Relaxed surfaces of Cd4ZnS5 (R3m)

Miller indices refer to the conventional cell with roughly a = 4.1 Å, c = 50.8 Å. A slab's termination, or an adsorbate's site, needn't be the most stable one. Unless it was free, the lattice is the bulk crystal's, which may come from another functional.

A (11-20) slab (20 Cd, 25 S and 5 Zn atoms), relaxed in r2SCAN:
50
Lattice="7.0633 0 0 2.3544 16.7909 0 0 0 22.536" pbc="T T F"
S 7.099 12.437 6.943
S 4.719 15.893 6.941
S 7.066 2.578 6.974
S 2.383 8.911 7.024
S 4.621 5.995 7.411
Cd 0.233 0.191 7.529
Cd 7.335 10.06 7.536
Cd 4.957 13.514 7.511
Cd 4.93 3.571 7.646
Zn 2.564 6.839 7.89
Cd 1.049 3.368 9.141
Cd 3.48 9.835 9.101
Cd 8.16 13.268 9.078
Cd 5.766 16.656 9.11
S 3.398 2.413 9.229
S 5.861 8.989 9.241
S 3.48 12.382 9.179
S 8.169 15.823 9.174
Zn 5.797 6.653 9.303
S 1.056 5.925 9.365
S 6.963 2.473 11.268
Cd 4.574 3.371 11.268
S 4.617 5.939 11.268
Zn 2.295 6.647 11.268
S 2.363 8.993 11.268
Cd 7.055 9.917 11.268
S 7.058 12.463 11.268
Cd 4.635 13.261 11.268
S 4.642 15.816 11.268
Cd 9.312 16.705 11.268
S 1.056 5.925 13.171
Zn 5.797 6.653 13.233
S 3.398 2.413 13.307
S 5.861 8.989 13.296
Cd 1.049 3.368 13.395
Cd 3.48 9.835 13.435
S 3.48 12.382 13.357
S 8.169 15.823 13.362
Cd 5.766 16.656 13.426
Cd 8.16 13.268 13.458
Zn 2.564 6.839 14.646
Cd 4.93 3.571 14.89
Cd 0.233 0.191 15.007
Cd 7.335 10.06 15
Cd 4.957 13.514 15.025
S 4.621 5.995 15.125
S 2.383 8.911 15.513
S 7.066 2.578 15.562
S 7.099 12.437 15.593
S 4.719 15.893 15.595

A (0 1 -1 20) slab (20 Cd, 25 S and 5 Zn atoms), relaxed in r2SCAN with the first 10 atoms held:
50
Lattice="4.078 0 0 0 28.9184 0 0 0 22.8893" pbc="T T F"
S 0 18.963 11.291
Cd 2.039 20.448 11.345
S 0 1.714 11.434
Zn 2.039 14.738 11.448
S 0 24.794 11.357
Cd 2.039 26.286 11.422
Cd 2.039 3.206 11.499
S 0 7.552 11.51
Cd 2.039 9.047 11.578
S 0 13.399 11.598
S 0 1.695 7.091
S 0 7.485 7.143
S 0 24.723 7.075
S 0 13.266 7.218
S 0 18.812 7.543
Cd 2.039 2.907 7.722
Cd 2.039 25.933 7.695
Cd 2.039 8.707 7.759
Cd 2.039 14.471 7.828
Zn 2.039 19.83 7.973
Cd 0 0.364 9.223
S 2.039 21.788 9.183
Cd 0 23.328 9.172
Cd 0 6.213 9.315
S 2.039 4.697 9.442
Cd 0 12.007 9.416
S 2.039 27.778 9.361
S 2.039 10.496 9.475
Zn 0 17.501 9.461
S 2.039 16.221 9.612
S 2.039 16.082 13.36
S 2.039 21.897 13.41
S 2.039 10.711 13.489
Zn 0 11.979 13.54
Cd 0 17.589 13.471
Cd 0 23.415 13.527
S 2.039 27.723 13.508
Cd 0 0.32 13.6
S 2.039 4.706 13.604
Cd 0 6.236 13.716
Zn 2.039 8.958 14.975
Cd 2.039 14.26 15.046
Cd 2.039 20.058 15.088
Cd 2.039 2.811 15.209
Cd 2.039 25.873 15.166
S 0 8.009 15.517
S 0 13.024 15.603
S 0 18.832 15.671
S 0 24.635 15.735
S 0 1.577 15.787

A (11-23) slab (24 Cd, 30 S and 6 Zn atoms), relaxed in r2SCAN with the first 22 atoms held:
60
Lattice="7.0633 0 0 -1.1772 16.9142 0 0 0 26.2195" pbc="T T F"
Cd 1.177 12.507 10.933
S 1.177 15.021 11.238
Cd 5.886 15.933 11.349
S 0 1.534 11.654
Cd 4.709 2.45 11.766
S 4.709 4.974 12.072
Zn 2.354 5.625 12.151
S 2.354 7.934 12.432
Cd 0 8.833 12.541
S 0 11.348 12.846
Cd 4.709 12.261 12.957
S 4.709 14.775 13.262
Cd 2.354 15.688 13.373
S 3.532 1.288 13.679
Cd 1.177 2.204 13.79
S 1.177 4.729 14.096
Zn 5.886 5.379 14.175
S 5.886 7.688 14.456
Cd 3.532 8.587 14.565
S 3.532 11.102 14.87
Cd 1.177 12.015 14.981
S 1.177 14.529 15.287
S 1.166 15.347 6.936
S 0.043 2.175 7.4
Cd -0.722 16.653 7.524
Cd 4.948 2.94 8.235
S 2.421 8.373 8.25
S 4.67 5.403 8.273
S 0.204 11.9 8.655
Zn 2.64 6.216 8.857
Cd 0.322 9.474 8.901
Cd 2.237 15.943 9.004
Cd 5.142 12.937 9.228
S 4.725 15.363 9.165
Cd 1.172 2.6 9.592
S 3.483 1.599 9.707
S 1.125 5.124 10.214
Zn 5.887 5.869 10.17
S 5.876 8.193 10.432
Cd 3.513 9.115 10.384
S 3.582 11.63 10.78
Cd 5.814 15.287 15.487
S -0.031 0.936 15.679
Cd 4.684 1.869 15.876
S 4.675 4.453 15.997
Zn 2.348 5.153 16.12
S 2.405 7.494 16.56
Cd -0.039 8.176 16.62
S -0.185 10.779 16.824
Cd 4.535 11.924 17.095
Cd 2.647 15.495 17.072
Cd 1.495 1.868 17.378
Zn 6.218 5.108 17.556
S 4.765 14.326 17.581
S 1.21 4.252 17.936
S 3.644 0.857 17.967
Cd 4.015 8.226 18.311
Cd 1.599 10.731 18.334
S 6.108 7.072 18.707
S 3.744 10.557 19.215
